Relaxed structures from a DFT study of an N dangling bond (backed by three Ga) near the interface of SiO2 on GaN(1-100)

They can include metastable forms and reference structures, such as a clean host or a free molecule. Learned potentials proposed many of the starting structures, and made any amorphous part.

A periodic cell (Ga80H3N80O70Si35, charge -1), relaxed in r2SCAN:
268
Lattice="12.7344 0 0 0 10.3688 0 -0.7418 0.9081 25.2844" pbc="T T T"
N 10.895 4.712 0.413
Ga 10.908 2.738 0.594
N 4.576 4.85 0.625
Ga 1.394 8.052 0.607
N 10.853 9.898 0.646
N 1.466 10.042 0.596
Ga 1.406 2.803 0.684
N 7.715 4.62 0.695
N 1.397 4.757 0.664
Ga 10.934 7.944 0.653
Ga 7.742 8.025 0.695
Ga 4.597 2.892 0.801
Ga 4.553 8.069 0.806
N 4.626 10.024 0.825
Ga 7.736 2.708 0.946
N 7.701 9.994 0.901
Ga 12.523 0.245 1.5
Ga 9.34 5.371 1.549
Ga 12.484 5.431 1.473
N 12.514 2.196 1.569
Ga 2.969 5.488 1.595
N 9.344 7.319 1.625
N 12.551 7.384 1.586
Ga 9.35 0.219 1.728
Ga 2.988 0.29 1.693
N 2.984 2.241 1.676
N 9.408 2.164 1.722
Ga 6.172 5.435 1.656
N 2.922 7.43 1.67
N 6.163 7.378 1.682
Ga 6.151 0.275 1.84
N 6.114 2.215 1.829
N 12.505 4.791 3.344
Ga 12.511 2.828 3.415
N 2.972 4.816 3.428
N 9.349 4.779 3.414
Ga 12.532 8.012 3.427
N 12.529 9.976 3.371
Ga 9.374 2.826 3.523
Ga 2.968 2.86 3.5
N 6.154 4.807 3.49
Ga 2.942 8.031 3.504
Ga 6.16 8.005 3.527
Ga 9.352 7.976 3.469
N 9.352 9.933 3.523
N 2.967 9.987 3.495
Ga 6.151 2.857 3.609
N 6.15 9.954 3.608
Ga 1.352 5.433 4.341
Ga 10.964 0.226 4.387
Ga 1.353 0.253 4.374
N 1.359 2.209 4.369
N 4.536 2.206 4.447
N 7.776 2.19 4.441
N 10.964 2.183 4.404
Ga 4.547 5.447 4.402
Ga 7.77 5.425 4.395
Ga 10.946 5.422 4.35
N 1.356 7.384 4.409
N 4.54 7.392 4.42
N 7.764 7.37 4.418
N 10.958 7.372 4.385
Ga 7.772 0.232 4.46
Ga 4.54 0.252 4.461
Ga 1.363 2.836 6.215
Ga 10.94 2.827 6.241
N 1.363 4.792 6.183
N 4.557 4.797 6.231
N 7.761 4.784 6.227
N 10.936 4.785 6.193
Ga 10.954 8.008 6.239
N 1.366 9.974 6.207
N 10.95 9.961 6.22
Ga 4.55 2.843 6.27
Ga 7.768 2.829 6.275
Ga 1.369 8.019 6.253
Ga 4.546 8.019 6.271
Ga 7.759 8.01 6.265
N 4.544 9.968 6.269
N 7.76 9.961 6.274
N -0.209 2.189 7.14
N 2.949 2.195 7.137
N 6.155 2.194 7.145
Ga 2.95 5.431 7.139
Ga 12.517 5.425 7.149
N 9.357 2.19 7.173
Ga 6.164 5.426 7.153
Ga 9.356 5.415 7.162
N -0.2 7.377 7.198
N 2.951 7.384 7.196
N 6.147 7.377 7.162
N 9.365 7.369 7.153
Ga -0.209 10.604 7.165
Ga 2.946 10.609 7.165
Ga 6.151 10.606 7.169
Ga 9.363 10.604 7.171
Ga -0.227 2.828 8.978
Ga 2.958 2.831 8.969
Ga 6.164 2.834 8.986
Ga 9.342 2.815 9.037
N -0.219 4.788 8.979
N 2.952 4.79 8.963
N 6.165 4.789 8.982
N 9.352 4.772 8.991
Ga 6.146 8.012 9.013
Ga 9.369 8.011 8.996
N -0.21 9.957 8.988
N 2.952 9.964 8.985
N 6.144 9.958 8.98
N 9.352 9.964 8.991
Ga -0.187 8.012 9.063
Ga 2.953 8.02 9.062
N 1.37 2.169 9.849
N 4.56 2.177 9.854
N 7.719 2.205 9.917
N 10.952 2.194 9.913
Ga 1.365 5.447 9.907
Ga 4.558 5.433 9.874
Ga 7.768 5.391 9.942
N 7.762 7.346 9.857
N 10.95 7.353 9.945
Ga 1.373 10.573 9.938
Ga 4.551 10.586 9.908
Ga 7.739 10.627 9.895
Ga 10.939 10.612 9.934
Ga 10.928 5.396 9.957
N 4.547 7.383 9.976
N 1.398 7.392 10.075
Ga 1.361 2.856 11.632
Ga 4.562 2.831 11.66
N 1.357 4.822 11.711
N 4.559 4.792 11.672
Ga 7.779 8.027 11.65
N 4.526 9.949 11.723
N 10.945 9.933 11.735
N 7.716 9.958 11.678
Ga 7.776 2.8 11.843
Ga 10.872 2.811 11.813
N 7.78 4.763 11.788
N 10.91 4.781 11.794
Ga 4.577 8.018 11.848
Ga 10.943 7.998 11.775
N 1.385 9.923 11.757
Ga 1.401 8.006 12.02
N 2.946 2.222 12.507
N -0.165 2.132 12.605
N 9.332 2.149 12.602
Ga 2.98 5.402 12.643
Ga 6.153 5.356 12.648
N 6.245 7.316 12.609
N 9.319 7.389 12.645
Ga 9.319 10.669 12.633
N 6.083 2.125 12.715
Ga -0.227 5.348 12.746
Ga -0.216 10.537 12.691
Ga 6.142 10.535 12.663
Ga 2.958 10.611 12.713
Ga 9.343 5.392 12.809
N -0.244 7.304 12.908
N 3.097 7.359 13.11
Si 2.892 2.859 14.149
Si 0.033 2.741 14.232
O 2.885 4.447 14.151
O 5.986 4.391 14.183
Si 9.215 8.16 14.242
O 6.068 9.519 14.187
O 9.143 9.747 14.178
H 2.885 10.276 14.189
Si 5.756 2.816 14.317
O -0.189 4.325 14.254
Si 6.37 7.95 14.253
O -0.195 9.597 14.269
Si 12.151 8.064 14.507
O 9.497 5.126 14.607
O 1.512 2.296 14.778
O 4.264 2.345 14.813
Si 3.629 7.468 14.883
O 7.824 7.583 14.89
O 10.608 7.76 14.944
O 5.206 7.068 14.957
O 11.688 1.889 15.074
O 6.633 2.121 15.452
O 3.671 8.906 15.687
O 0.165 7.367 15.758
O 2.848 6.441 15.857
Si 9.371 4.714 16.144
O 7.911 4.12 16.47
Si 11.379 2.3 16.592
O 10.4 3.551 16.596
Si 7.277 2.695 16.803
O 8.249 1.471 17.147
O 0.039 2.737 17.279
O 9.592 5.86 17.273
Si 3.893 9.164 17.285
O 10.791 1.05 17.435
Si 0.092 7.585 17.37
Si 2.781 6.419 17.484
O 0.398 9.165 17.57
O 2.797 10.299 17.666
O 1.24 6.592 17.948
O 3.626 7.713 17.979
O 5.287 9.632 17.998
O 6.33 2.973 18.074
Si 9.367 1.089 18.2
O 3.414 5.101 18.173
O 11.476 7.295 18.19
Si 1.431 9.99 18.481
Si 10.115 6.54 18.627
Si 0.429 2.508 18.822
O 9.046 10.038 18.826
O 0.802 0.964 19.077
O 1.649 3.455 19.155
O 8.942 7.518 19.155
O 9.403 2.253 19.334
Si 3.112 4.02 19.349
O 4.164 2.807 19.37
Si 5.752 2.569 19.512
Si 5.631 9.855 19.594
O 1.821 9.005 19.679
O 6.051 1.026 19.841
O 11.95 2.943 19.778
O 10.444 5.61 19.943
Si 8.557 8.909 19.851
O 6.94 8.989 20.049
Si 10.588 2.4 20.43
O 4.309 9.565 20.514
O 6.384 3.432 20.742
O 3.157 4.663 20.824
Si 2.913 8.776 20.825
O 3.303 7.23 20.896
O 10.882 0.914 20.963
O 8.168 5.341 21.163
O 5.489 5.848 21.223
O 9.417 9.097 21.233
Si 9.77 5.087 21.327
O 10.085 3.502 21.494
Si 6.692 4.8 21.54
Si 3.888 5.895 21.524
O 12.06 8.991 21.777
Si 10.711 9.913 21.799
O 2.069 9.15 22.145
O 10.357 5.771 22.711
Si 0.588 9.296 22.788
O 3.486 5.813 23.103
O 0.324 10.885 23.107
O 6.692 4.685 23.165
O 10.538 10.428 23.317
O 2.636 0.903 23.842
O 8.218 11.055 23.821
O 8.272 6.608 23.936
O 5.434 11.088 23.886
Si 9.878 6.474 24.102
O 5.634 6.833 24.125
Si 6.899 5.86 24.25
O 0.552 8.438 24.154
Si 9.752 1.044 24.288
Si 1.1 1.299 24.259
O 10.099 2.609 24.362
O 0.791 2.863 24.361
Si 4.042 6.639 24.366
O 10.437 7.936 24.366
Si 6.868 1.183 24.545
Si 4.036 1.315 24.501
O 4.082 2.911 24.54
O 3.483 8.121 24.516
H 7.052 8.738 24.47
O 6.963 2.756 24.663
H 0.686 6.006 24.983

A periodic cell (Ga80H3N80O70Si35, net moment 1 μB), relaxed in r2SCAN:
268
Lattice="12.7344 0 0 0 10.3688 0 -0.7418 0.9081 25.2844" pbc="T T T"
N 10.896 4.707 0.412
Ga 10.908 2.734 0.591
N 4.576 4.844 0.628
Ga 10.935 7.94 0.648
Ga 1.395 8.046 0.606
N 10.855 9.894 0.644
N 1.466 10.036 0.599
Ga 1.407 2.798 0.683
N 7.715 4.615 0.696
N 1.399 4.751 0.667
Ga 7.742 8.02 0.692
Ga 4.596 2.887 0.801
Ga 4.553 8.064 0.804
N 4.625 10.018 0.827
Ga 7.735 2.703 0.944
N 7.701 9.989 0.903
Ga 12.523 0.241 1.494
Ga 9.341 5.366 1.543
Ga 12.484 5.427 1.468
N 12.514 2.191 1.572
Ga 2.97 5.484 1.593
N 9.345 7.315 1.625
N 12.551 7.379 1.587
Ga 9.351 0.214 1.723
Ga 2.988 0.285 1.692
N 2.985 2.236 1.682
N 9.409 2.159 1.725
Ga 6.173 5.429 1.652
N 2.923 7.425 1.673
N 6.163 7.373 1.684
Ga 6.151 0.27 1.837
N 6.115 2.209 1.833
N 12.506 4.788 3.347
Ga 12.512 2.826 3.412
N 2.973 4.813 3.433
N 9.349 4.777 3.417
Ga 12.533 8.009 3.423
N 12.529 9.974 3.373
Ga 9.374 2.824 3.519
Ga 2.969 2.857 3.501
N 6.154 4.804 3.493
Ga 2.943 8.028 3.502
Ga 6.161 8.002 3.523
Ga 9.353 7.973 3.464
N 9.353 9.931 3.525
N 2.968 9.985 3.499
Ga 6.151 2.855 3.607
N 6.151 9.951 3.611
Ga 1.353 5.431 4.337
Ga 10.947 5.421 4.345
Ga 10.965 0.225 4.38
Ga 1.353 0.251 4.37
N 1.358 2.208 4.377
N 7.777 2.189 4.447
N 10.964 2.182 4.41
Ga 4.548 5.446 4.4
Ga 7.771 5.424 4.39
N 1.357 7.382 4.413
N 4.541 7.39 4.424
N 7.765 7.368 4.421
N 10.959 7.371 4.389
Ga 4.541 0.25 4.458
Ga 7.773 0.229 4.454
N 4.538 2.204 4.456
Ga 1.364 2.837 6.215
Ga 10.942 2.831 6.235
N 1.364 4.793 6.19
N 4.559 4.798 6.238
N 7.762 4.787 6.232
N 10.937 4.787 6.198
Ga 1.371 8.02 6.25
Ga 10.956 8.01 6.233
N 1.368 9.975 6.213
N 10.951 9.963 6.223
Ga 4.552 2.844 6.271
Ga 7.768 2.833 6.27
Ga 4.546 8.02 6.267
Ga 7.759 8.011 6.259
N 4.546 9.97 6.275
N 7.76 9.963 6.278
N 2.95 2.197 7.145
Ga 2.95 5.434 7.137
Ga 12.518 5.428 7.145
N 6.162 2.196 7.161
N 9.358 2.193 7.182
N 12.521 2.192 7.152
Ga 6.165 5.429 7.15
Ga 9.357 5.421 7.154
N -0.199 7.38 7.204
N 2.952 7.386 7.202
N 6.148 7.379 7.168
N 9.366 7.373 7.158
Ga -0.206 10.605 7.159
Ga 2.947 10.611 7.162
Ga 6.151 10.607 7.163
Ga 9.364 10.605 7.16
Ga -0.217 2.837 8.975
Ga 2.958 2.837 8.966
Ga 6.157 2.843 8.987
Ga 9.343 2.833 9.021
N -0.221 4.793 8.988
N 2.953 4.795 8.97
N 6.168 4.794 8.991
N 9.353 4.783 8.998
Ga 6.142 8.016 9.008
Ga 9.37 8.016 8.989
N -0.206 9.964 8.992
N 2.954 9.97 8.991
N 6.144 9.966 8.986
N 9.353 9.972 8.993
Ga -0.181 8.017 9.058
Ga 2.954 8.025 9.058
N 1.369 2.176 9.86
N 4.562 2.185 9.864
N 7.734 2.21 9.941
N 10.94 2.198 9.931
Ga 4.556 5.441 9.876
Ga 7.767 5.406 9.935
Ga 10.93 5.413 9.949
Ga 1.369 5.456 9.909
N 7.764 7.357 9.861
Ga 1.377 10.58 9.939
Ga 4.549 10.593 9.909
Ga 7.737 10.621 9.881
Ga 10.945 10.606 9.917
N 4.548 7.391 9.982
N 10.952 7.365 9.952
N 1.399 7.399 10.081
Ga 1.377 2.869 11.637
Ga 7.772 8.025 11.649
Ga 4.546 2.845 11.664
N 1.358 4.832 11.718
N 4.559 4.802 11.68
N 10.95 9.943 11.731
N 4.529 9.958 11.73
N 7.717 9.97 11.678
Ga 7.685 2.847 11.81
Ga 10.963 2.861 11.773
N 7.78 4.78 11.799
N 10.91 4.8 11.803
Ga 4.571 8.024 11.849
Ga 10.957 7.996 11.777
N 1.384 9.932 11.762
Ga 1.41 8.012 12.019
N 9.333 2.101 12.456
N 2.947 2.225 12.52
N -0.161 2.145 12.612
N 6.246 7.332 12.615
Ga 9.325 10.565 12.612
N 6.082 2.138 12.722
Ga 2.98 5.413 12.655
Ga 6.14 5.379 12.66
N 9.32 7.414 12.653
Ga -0.204 10.543 12.699
Ga 6.132 10.542 12.67
Ga 2.958 10.614 12.723
Ga -0.212 5.37 12.758
Ga 9.342 5.428 12.817
N -0.242 7.32 12.913
N 3.097 7.367 13.112
Si 0.031 2.757 14.248
Si 2.889 2.863 14.163
O 2.88 4.45 14.157
O 5.989 4.404 14.187
O 6.09 9.536 14.196
O 9.156 9.765 14.204
H 2.883 10.279 14.199
Si 5.753 2.832 14.332
O -0.191 4.339 14.258
Si 6.369 7.963 14.262
Si 9.217 8.166 14.263
O -0.222 9.613 14.276
Si 12.152 8.073 14.521
O 9.481 5.059 14.594
O 1.504 2.296 14.782
O 4.266 2.352 14.821
Si 3.628 7.477 14.896
O 7.825 7.592 14.897
O 10.607 7.752 14.949
O 5.207 7.074 14.952
O 11.649 1.914 15.052
O 6.659 2.132 15.435
O 3.681 8.915 15.689
O 0.17 7.377 15.761
O 2.849 6.443 15.857
Si 9.367 4.705 16.159
O 7.907 4.118 16.491
Si 11.37 2.289 16.596
O 10.4 3.549 16.611
Si 7.275 2.687 16.815
O 8.249 1.462 17.137
O 0.045 2.704 17.257
O 9.599 5.875 17.251
Si 3.896 9.168 17.294
O 10.78 1.032 17.418
Si 0.096 7.589 17.381
Si 2.784 6.417 17.49
O 0.398 9.168 17.573
O 2.795 10.3 17.665
O 1.242 6.59 17.948
O 3.63 7.713 17.976
O 5.29 9.634 18.001
O 6.308 2.95 18.067
Si 9.361 1.072 18.198
O 3.42 5.098 18.169
O 11.475 7.294 18.187
Si 1.433 9.99 18.488
Si 10.114 6.538 18.625
Si 0.43 2.503 18.811
O 9.037 10.019 18.811
O 0.808 0.965 19.084
O 1.641 3.466 19.129
O 8.936 7.507 19.15
O 9.398 2.236 19.327
Si 3.107 4.017 19.346
O 4.152 2.797 19.369
Si 5.74 2.559 19.517
Si 5.63 9.849 19.602
O 11.936 2.941 19.745
O 1.823 8.998 19.679
O 6.049 1.019 19.848
O 10.439 5.598 19.931
Si 8.553 8.898 19.85
O 6.938 8.98 20.052
Si 10.588 2.392 20.421
O 4.307 9.557 20.515
O 6.379 3.429 20.734
O 3.149 4.657 20.821
Si 2.911 8.768 20.829
O 3.299 7.221 20.893
O 10.892 0.907 20.95
O 8.167 5.333 21.156
O 5.484 5.841 21.222
O 9.421 9.094 21.224
Si 9.767 5.078 21.321
O 10.087 3.494 21.485
Si 6.689 4.796 21.537
Si 3.883 5.887 21.524
O 12.061 8.984 21.776
Si 10.715 9.909 21.793
O 2.068 9.143 22.147
O 10.354 5.765 22.704
Si 0.586 9.288 22.789
O 3.483 5.805 23.104
O 0.321 10.877 23.111
O 6.694 4.679 23.162
O 10.536 10.428 23.308
O 2.635 0.895 23.844
O 8.217 11.049 23.822
O 8.272 6.604 23.939
O 5.434 11.08 23.887
Si 9.879 6.468 24.096
O 5.633 6.826 24.129
Si 6.899 5.854 24.247
O 0.55 8.429 24.156
Si 9.752 1.04 24.283
Si 1.1 1.292 24.258
O 10.098 2.605 24.362
O 0.791 2.856 24.364
Si 4.041 6.632 24.364
O 10.439 7.931 24.364
Si 6.867 1.177 24.544
Si 4.036 1.309 24.501
O 4.082 2.905 24.543
O 3.479 8.113 24.518
H 7.051 8.731 24.469
O 6.962 2.75 24.663
H 0.689 5.999 24.985

A periodic cell (Ga80H3N80O70Si35, charge +1), relaxed in r2SCAN:
268
Lattice="12.7344 0 0 0 10.3688 0 -0.7418 0.9081 25.2844" pbc="T T T"
N 10.897 4.707 0.417
Ga 10.91 2.735 0.59
N 4.578 4.847 0.628
Ga 10.942 7.941 0.647
Ga 1.397 8.047 0.601
N 10.857 9.893 0.648
N 1.467 10.037 0.603
Ga 1.408 2.8 0.682
N 7.717 4.616 0.7
N 1.4 4.752 0.668
Ga 7.742 8.024 0.715
Ga 4.596 2.89 0.799
Ga 4.55 8.066 0.805
N 4.625 10.019 0.834
Ga 7.737 2.706 0.943
N 7.701 9.987 0.91
Ga 12.526 0.242 1.493
Ga 9.343 5.364 1.54
Ga 12.485 5.428 1.466
N 12.515 2.192 1.575
Ga 6.173 5.429 1.65
Ga 2.972 5.485 1.591
N 9.348 7.315 1.628
N 12.553 7.38 1.591
Ga 9.356 0.216 1.722
Ga 2.987 0.286 1.692
N 2.986 2.237 1.686
N 9.409 2.159 1.728
N 2.923 7.426 1.678
N 6.164 7.374 1.689
Ga 6.149 0.273 1.839
N 6.116 2.21 1.836
N 12.507 4.791 3.349
Ga 12.514 2.83 3.412
N 2.973 4.816 3.436
N 9.35 4.78 3.42
Ga 12.535 8.012 3.423
N 12.53 9.976 3.377
Ga 9.375 2.829 3.52
Ga 2.968 2.862 3.502
N 6.155 4.807 3.496
Ga 2.941 8.03 3.503
Ga 6.159 8.005 3.528
Ga 9.354 7.977 3.468
N 9.354 9.933 3.529
N 2.968 9.987 3.505
Ga 6.152 2.861 3.609
N 6.151 9.953 3.617
Ga 1.353 5.435 4.337
Ga 10.949 5.424 4.344
Ga 10.968 0.228 4.38
Ga 1.353 0.255 4.371
N 1.359 2.21 4.38
N 7.778 2.191 4.45
N 10.965 2.185 4.412
Ga 4.548 5.449 4.4
Ga 7.772 5.427 4.389
N 1.357 7.385 4.416
N 4.542 7.394 4.428
N 7.766 7.371 4.422
N 10.959 7.373 4.39
Ga 7.774 0.234 4.454
Ga 4.541 0.254 4.459
N 4.541 2.207 4.46
Ga 1.365 2.844 6.216
Ga 10.942 2.838 6.236
N 1.364 4.797 6.192
N 4.558 4.801 6.24
N 7.761 4.79 6.233
N 10.937 4.791 6.199
Ga 10.956 8.012 6.235
N 1.368 9.978 6.218
N 10.952 9.966 6.226
Ga 7.768 2.84 6.273
Ga 4.549 2.852 6.275
Ga 1.37 8.022 6.252
Ga 4.545 8.021 6.271
Ga 7.759 8.014 6.262
N 4.547 9.972 6.28
N 7.76 9.965 6.28
N 2.95 2.2 7.146
Ga 2.949 5.438 7.139
Ga 12.518 5.433 7.146
N 6.163 2.198 7.162
N 9.358 2.195 7.179
N 12.521 2.193 7.151
Ga 6.164 5.434 7.151
Ga 9.358 5.425 7.155
N -0.2 7.384 7.204
N 2.952 7.39 7.203
N 6.148 7.384 7.168
N 9.365 7.377 7.158
Ga -0.207 10.609 7.16
Ga 2.946 10.616 7.163
Ga 6.153 10.612 7.164
Ga 9.366 10.608 7.16
Ga -0.217 2.844 8.978
Ga 2.957 2.844 8.97
Ga 9.343 2.836 9.024
Ga 6.153 2.851 8.993
N -0.22 4.796 8.986
N 2.951 4.798 8.971
N 6.165 4.798 8.99
N 9.351 4.784 8.996
Ga 6.141 8.013 9.013
Ga 9.37 8.015 8.993
N -0.207 9.964 8.995
N 2.954 9.971 8.994
N 6.145 9.965 8.989
N 9.353 9.972 8.991
Ga -0.183 8.015 9.062
Ga 2.952 8.024 9.062
N 1.37 2.176 9.856
N 4.56 2.185 9.861
N 7.731 2.209 9.926
N 10.941 2.197 9.915
Ga 4.554 5.442 9.879
Ga 7.766 5.404 9.94
Ga 1.367 5.457 9.911
N 7.762 7.358 9.861
Ga 1.376 10.585 9.936
Ga 4.549 10.598 9.906
Ga 7.744 10.626 9.882
Ga 10.942 10.609 9.921
Ga 10.929 5.41 9.953
N 4.547 7.392 9.98
N 10.95 7.365 9.951
N 1.397 7.401 10.08
Ga 1.365 2.869 11.638
Ga 4.553 2.844 11.668
N 1.355 4.828 11.716
N 4.556 4.799 11.679
Ga 7.772 8.021 11.655
N 10.946 9.94 11.729
N 4.529 9.952 11.726
N 7.716 9.967 11.672
Ga 7.717 2.832 11.834
Ga 10.924 2.844 11.791
N 7.776 4.774 11.797
N 10.909 4.792 11.798
Ga 10.953 7.992 11.782
N 1.386 9.926 11.764
Ga 4.57 8.014 11.852
Ga 1.406 8.002 12.025
N 9.329 2.112 12.484
N 2.944 2.217 12.51
N -0.17 2.139 12.604
N 6.243 7.325 12.614
N 9.317 7.403 12.649
Ga 9.325 10.61 12.619
N 6.084 2.132 12.719
Ga 2.976 5.408 12.656
Ga 6.139 5.369 12.664
Ga -0.211 10.542 12.699
Ga 6.137 10.542 12.67
Ga 2.96 10.618 12.694
Ga -0.218 5.36 12.761
Ga 9.343 5.414 12.818
N -0.247 7.314 12.912
N 3.092 7.364 13.105
Si 0.025 2.742 14.246
Si 2.884 2.854 14.161
O 2.877 4.44 14.154
O 5.978 4.392 14.186
O 6.077 9.529 14.186
O 9.135 9.755 14.178
H 2.909 10.251 14.184
Si 5.751 2.818 14.337
O -0.186 4.326 14.254
Si 6.363 7.957 14.264
Si 9.21 8.158 14.257
O -0.205 9.607 14.268
Si 12.152 8.071 14.523
O 9.506 5.088 14.597
O 1.502 2.273 14.766
O 4.259 2.33 14.808
Si 3.618 7.476 14.893
O 7.819 7.587 14.894
O 10.604 7.767 14.947
O 5.197 7.074 14.952
O 11.654 1.897 15.056
O 6.638 2.114 15.448
O 3.664 8.927 15.668
O 2.835 6.443 15.848
O 0.165 7.373 15.761
Si 9.376 4.702 16.156
O 7.915 4.103 16.447
Si 11.378 2.285 16.599
O 10.415 3.55 16.603
Si 7.286 2.681 16.812
O 8.263 1.458 17.125
O 0.056 2.701 17.253
O 9.586 5.864 17.26
Si 3.885 9.179 17.284
O 10.789 1.031 17.425
Si 0.089 7.588 17.384
Si 2.778 6.418 17.485
O 0.387 9.168 17.571
O 2.779 10.304 17.649
O 1.239 6.592 17.947
O 3.628 7.718 17.952
O 5.28 9.645 17.989
O 6.346 2.967 18.079
Si 9.366 1.068 18.198
O 3.417 5.102 18.162
O 11.466 7.288 18.183
Si 1.424 9.991 18.485
Si 10.108 6.533 18.629
Si 0.434 2.504 18.812
O 9.04 10.013 18.805
O 0.804 0.963 19.088
O 1.648 3.462 19.134
O 8.931 7.502 19.156
O 9.397 2.231 19.328
O 4.166 2.804 19.348
Si 3.113 4.018 19.339
Si 5.751 2.564 19.515
Si 5.628 9.854 19.591
O 11.935 2.944 19.738
O 1.824 8.995 19.669
O 6.052 1.022 19.84
Si 8.549 8.897 19.846
O 10.441 5.596 19.935
O 6.932 8.982 20.04
Si 10.59 2.391 20.417
O 4.304 9.563 20.505
O 6.375 3.427 20.747
O 3.164 4.657 20.815
Si 2.912 8.771 20.821
O 3.303 7.224 20.889
O 10.898 0.908 20.953
O 8.17 5.33 21.166
O 5.494 5.85 21.227
O 9.414 9.098 21.223
Si 9.77 5.073 21.322
O 10.091 3.49 21.487
Si 6.691 4.797 21.54
Si 3.891 5.891 21.516
O 12.058 8.98 21.778
Si 10.713 9.908 21.787
O 2.067 9.145 22.141
O 10.352 5.759 22.711
Si 0.586 9.286 22.784
O 3.496 5.809 23.101
O 0.319 10.874 23.115
O 6.694 4.686 23.171
O 10.535 10.422 23.309
O 2.636 0.892 23.85
O 8.216 11.04 23.831
O 5.434 11.072 23.895
O 8.274 6.621 23.953
Si 9.882 6.469 24.095
O 5.64 6.844 24.144
Si 6.902 5.863 24.248
O 0.555 8.428 24.155
Si 9.754 1.036 24.281
Si 1.099 1.291 24.257
O 10.095 2.602 24.367
O 0.794 2.855 24.368
Si 4.045 6.637 24.36
O 10.45 7.927 24.372
Si 6.866 1.174 24.546
Si 4.036 1.306 24.502
O 4.088 2.901 24.548
O 3.478 8.116 24.522
H 7.065 8.731 24.483
O 6.963 2.747 24.667
H 0.69 5.998 24.985
